Relaxed structures from a DFT study of interstitial F in amorphous Ga-Zn oxide (Ga:Zn = 1:5)

They can include metastable forms and reference structures, such as a clean host or a free molecule. Learned potentials proposed many of the starting structures, and made any amorphous part.

A periodic cell (FGa12O78Zn60, charge -1), relaxed in r2SCAN:
151
Lattice="12.4633 0 0 0 12.4633 0 0 0 12.4633" pbc="T T T"
O 7.308 3.247 0.124
O 2.284 4.455 0.097
O 7.265 7.089 0.429
O 6.377 0.017 0.597
O 2.986 11.898 0.841
Zn 0.546 4.951 0.928
O 0.243 9.181 0.922
O 5.156 9.589 0.88
O 3.269 6.978 1.035
Zn 11.961 7.361 1.018
Zn 7.212 9.043 1.024
Zn 10.784 9.86 1.109
O 4.634 2.581 1.155
Zn 2.745 2.857 1.193
O 11.893 3.419 1.167
O 10.075 7.905 1.215
Zn 7.42 1.539 1.26
Zn 9.957 3.785 1.424
Zn 4.856 11.575 1.418
Zn 10.294 0.399 1.537
Zn 6.245 5.961 1.643
O 12.21 0.614 1.949
Ga 4.262 8.32 1.857
Zn 1.709 0.231 2.043
O 9.264 1.974 2.017
Zn 1.463 9.543 2.254
O 0.453 6.321 2.411
O 10.427 11.096 2.577
Zn 0.014 2.427 2.748
Zn 2.378 6.365 2.698
O 1.957 2.057 2.782
O 10.009 5.111 2.841
Zn 5.404 3.037 2.902
O 5.559 7.498 2.86
O 7.851 9.316 2.859
Zn 9.583 7.004 2.959
O 2.871 8.567 3.043
O 6.898 1.686 3.148
O 6.125 4.791 3.118
O 1.324 11.132 3.289
O 4.706 11.433 3.374
Zn 12.006 11.888 3.54
Zn 9.512 9.785 3.73
O 3.02 5.016 3.888
Ga 6.95 8.116 3.915
Zn 5.587 0.597 3.985
Zn 8.672 1.988 3.952
O 11.277 2.736 4.169
O 8.081 6.74 4.21
Zn 12.242 6.859 4.231
O 10.757 8.136 4.169
Zn 2.941 11.231 4.321
Ga 10.484 4.371 4.452
Zn 4.777 5.408 4.54
Zn 2.713 2.086 4.574
O 4.623 2.268 4.552
Zn 7.476 4.968 4.631
Zn 3.165 8.06 4.953
O 8.854 3.687 5.117
O 1.511 7.019 5.131
Zn 5.451 10.516 5.071
O 11.928 0.164 5.366
Zn 1.754 4.964 5.388
O 2.601 0.282 5.521
O 11.568 5.412 5.516
O 6.689 9.07 5.546
O 3.638 9.854 5.537
O 8.887 0.919 5.682
O 4.649 7.03 5.661
O 9.617 10.234 5.654
Zn 12.087 2.219 5.837
O 1.451 3.043 5.755
Zn 10.173 12.021 5.753
O 5.828 12.295 5.773
O 5.993 4.452 5.877
Zn 10.556 8.393 6.105
Zn 5.569 2.63 6.304
Zn 0.974 12.266 6.506
Zn 4.141 0.265 6.737
Zn 7.401 0.211 6.838
Zn 9.065 2.626 6.831
Ga 5.821 7.894 6.763
Zn 1.205 7.217 7.032
Zn 8.271 9.656 6.997
O 10.981 3.015 7.32
O 12.027 8.195 7.325
Zn 3.185 9.906 7.427
O 4.123 2.074 7.522
O 7.216 2.097 7.514
Zn 2.173 2.52 7.491
Zn 11.768 4.916 7.461
O 1.407 5.286 7.455
Zn 5.763 5.24 7.559
O 6.966 6.717 7.558
O 9.317 8.2 7.699
O 1.4 10.889 7.776
O 7.323 11.034 7.909
O 0.891 1.161 8.026
O 4.187 11.429 8.125
O 2.414 8.26 8.164
O 5.2 8.877 8.197
Zn 0.668 9.337 8.524
O 4.31 5.72 8.578
Ga 5.715 10.624 8.716
Ga 2.64 5.104 8.83
Zn 11.787 2.026 8.885
Zn 8.193 6.98 8.972
Zn 10.825 7.716 8.959
Zn 1.9 12.192 9.109
O 11.481 5.814 9.175
Zn 3.929 7.589 9.184
O 2.487 3.349 9.336
O 10.644 0.503 9.374
Zn 7.004 2.043 9.443
Zn 4.045 2.047 9.498
O 8.814 2.845 10.014
O 12.387 8.573 10.094
O 3.226 0.507 10.243
O 7.472 5.477 10.195
O 5.519 2.753 10.443
O 2.315 6.086 10.394
Zn 0.535 6.79 10.408
O 7.725 0.389 10.45
Ga 9.388 1.167 10.545
O 9.316 7.676 10.455
O 12.105 3.088 10.562
O 5.683 10.663 10.556
Zn 11.162 4.792 10.84
Zn 11.471 11.986 10.824
O 0.913 11.661 10.924
Zn 1.56 3.345 11.021
O 4.611 7.476 11.006
Zn 9.389 9.425 11.124
Ga 8.211 4.118 11.197
Zn 6.237 6.482 11.24
F 2.612 9.509 11.323
Zn 4.556 9.376 11.467
Zn 0.562 9.76 11.522
Ga 6.954 11.594 11.56
O 10.901 10.384 11.702
Ga 2.326 0.148 11.762
Ga 3.429 5.988 11.956
O 12.187 6.097 12.021
O 10.447 0.874 12.069
O 9.634 4.849 12.143
Ga 5.495 3.328 12.187
O 8.004 10.197 12.156
O 1.581 1.777 12.303
Zn 12.046 1.998 12.307
O 5.114 5.156 12.321
Zn 9.162 6.806 12.273

A periodic cell (FGa12O78Zn60, charge -1), relaxed in HSE06:
151
Lattice="12.4633 0 0 0 12.4633 0 0 0 12.4633" pbc="T T T"
O 7.3 3.249 0.115
O 2.279 4.453 0.095
O 7.264 7.085 0.433
O 6.375 0.011 0.593
O 2.985 11.919 0.833
Zn 0.541 4.951 0.921
O 0.244 9.175 0.927
O 5.144 9.585 0.878
O 3.286 6.964 1.03
Zn 11.961 7.357 1.021
Zn 7.208 9.042 1.033
O 4.638 2.594 1.148
Zn 10.785 9.844 1.112
Zn 2.748 2.849 1.18
O 11.889 3.419 1.166
O 10.076 7.896 1.218
Zn 7.411 1.541 1.259
Zn 9.957 3.787 1.431
Zn 4.851 11.571 1.415
Zn 10.302 0.4 1.54
Zn 6.244 5.965 1.654
Ga 4.264 8.312 1.85
Zn 1.706 0.239 2.039
O 12.209 0.614 1.961
O 9.26 1.964 2.018
Zn 1.468 9.542 2.256
O 0.456 6.315 2.409
O 10.435 11.089 2.578
Zn 0.014 2.426 2.743
Zn 2.378 6.369 2.697
O 1.96 2.062 2.776
O 10.006 5.108 2.85
O 5.573 7.516 2.846
Zn 5.408 3.039 2.901
O 7.86 9.311 2.865
Zn 9.584 7.002 2.972
O 2.873 8.548 3.029
O 6.892 1.685 3.143
O 6.122 4.794 3.127
O 1.338 11.132 3.28
O 4.711 11.437 3.372
Zn 12.017 11.877 3.539
Zn 9.518 9.79 3.738
Zn 8.66 1.984 3.95
O 3.022 5.03 3.899
Ga 6.954 8.119 3.916
Zn 5.585 0.6 3.993
O 11.295 2.75 4.175
O 8.072 6.742 4.213
Zn 12.246 6.856 4.233
O 10.759 8.135 4.173
Zn 2.949 11.234 4.32
O 4.622 2.268 4.55
Ga 10.484 4.368 4.454
Zn 2.712 2.084 4.571
Zn 7.472 4.97 4.642
Zn 4.778 5.401 4.554
Zn 3.175 8.061 4.948
O 8.855 3.685 5.11
O 1.514 7.027 5.132
Zn 5.449 10.521 5.077
O 11.929 0.158 5.364
Zn 1.757 4.968 5.393
O 2.605 0.28 5.521
O 11.559 5.416 5.515
O 6.692 9.074 5.539
O 3.636 9.855 5.534
O 4.672 7.043 5.646
O 8.886 0.915 5.685
O 9.628 10.24 5.662
Zn 12.093 2.227 5.841
O 1.459 3.045 5.757
Zn 10.18 12.028 5.771
O 5.831 12.299 5.774
O 5.991 4.449 5.893
Zn 10.564 8.401 6.112
Zn 5.559 2.63 6.305
Zn 0.978 12.267 6.502
Zn 4.143 0.26 6.742
Zn 7.397 0.214 6.843
Zn 9.055 2.626 6.82
Ga 5.838 7.895 6.753
Zn 1.213 7.218 7.029
Zn 8.287 9.662 7.002
O 10.973 3.021 7.319
O 12.036 8.197 7.323
Zn 3.182 9.921 7.424
O 4.119 2.067 7.522
O 7.215 2.094 7.524
Zn 2.173 2.515 7.492
Zn 11.762 4.921 7.461
O 1.404 5.288 7.46
Zn 5.786 5.245 7.577
O 6.976 6.721 7.552
O 9.325 8.203 7.707
O 1.398 10.897 7.78
O 7.335 11.033 7.915
O 0.87 1.171 8.015
O 4.215 11.415 8.115
O 2.426 8.266 8.154
O 5.229 8.867 8.192
O 4.295 5.719 8.547
Zn 0.681 9.328 8.514
Ga 5.729 10.612 8.713
Ga 2.636 5.105 8.829
Zn 11.764 2.025 8.883
Zn 8.206 6.974 8.969
Zn 10.835 7.725 8.963
Zn 1.838 12.209 9.121
O 11.474 5.82 9.176
Zn 3.95 7.583 9.16
O 2.488 3.354 9.332
O 10.632 0.499 9.382
Zn 4.035 2.039 9.497
Zn 7.01 2.034 9.455
O 8.811 2.84 10.031
O 12.4 8.577 10.091
O 3.2 0.503 10.229
O 7.471 5.477 10.2
O 5.513 2.736 10.443
O 2.311 6.073 10.394
Zn 0.532 6.788 10.41
O 7.731 0.383 10.462
O 9.314 7.682 10.458
O 5.688 10.659 10.549
Ga 9.386 1.165 10.554
O 12.103 3.092 10.559
Zn 11.158 4.795 10.839
Zn 11.451 11.975 10.835
O 0.896 11.668 10.934
Zn 1.557 3.346 11.015
O 4.608 7.476 10.992
Zn 9.369 9.433 11.12
Ga 8.209 4.121 11.198
Zn 6.234 6.48 11.254
F 2.612 9.527 11.344
Zn 4.556 9.373 11.463
Zn 0.552 9.76 11.527
Ga 6.947 11.591 11.56
O 10.889 10.373 11.706
Ga 2.321 0.148 11.755
Ga 3.426 5.984 11.949
O 12.184 6.097 12.019
O 10.451 0.873 12.068
O 9.627 4.846 12.14
Ga 5.494 3.328 12.178
O 7.986 10.192 12.154
O 1.58 1.775 12.294
Zn 12.044 2.01 12.299
O 5.103 5.149 12.301
Zn 9.16 6.806 12.271
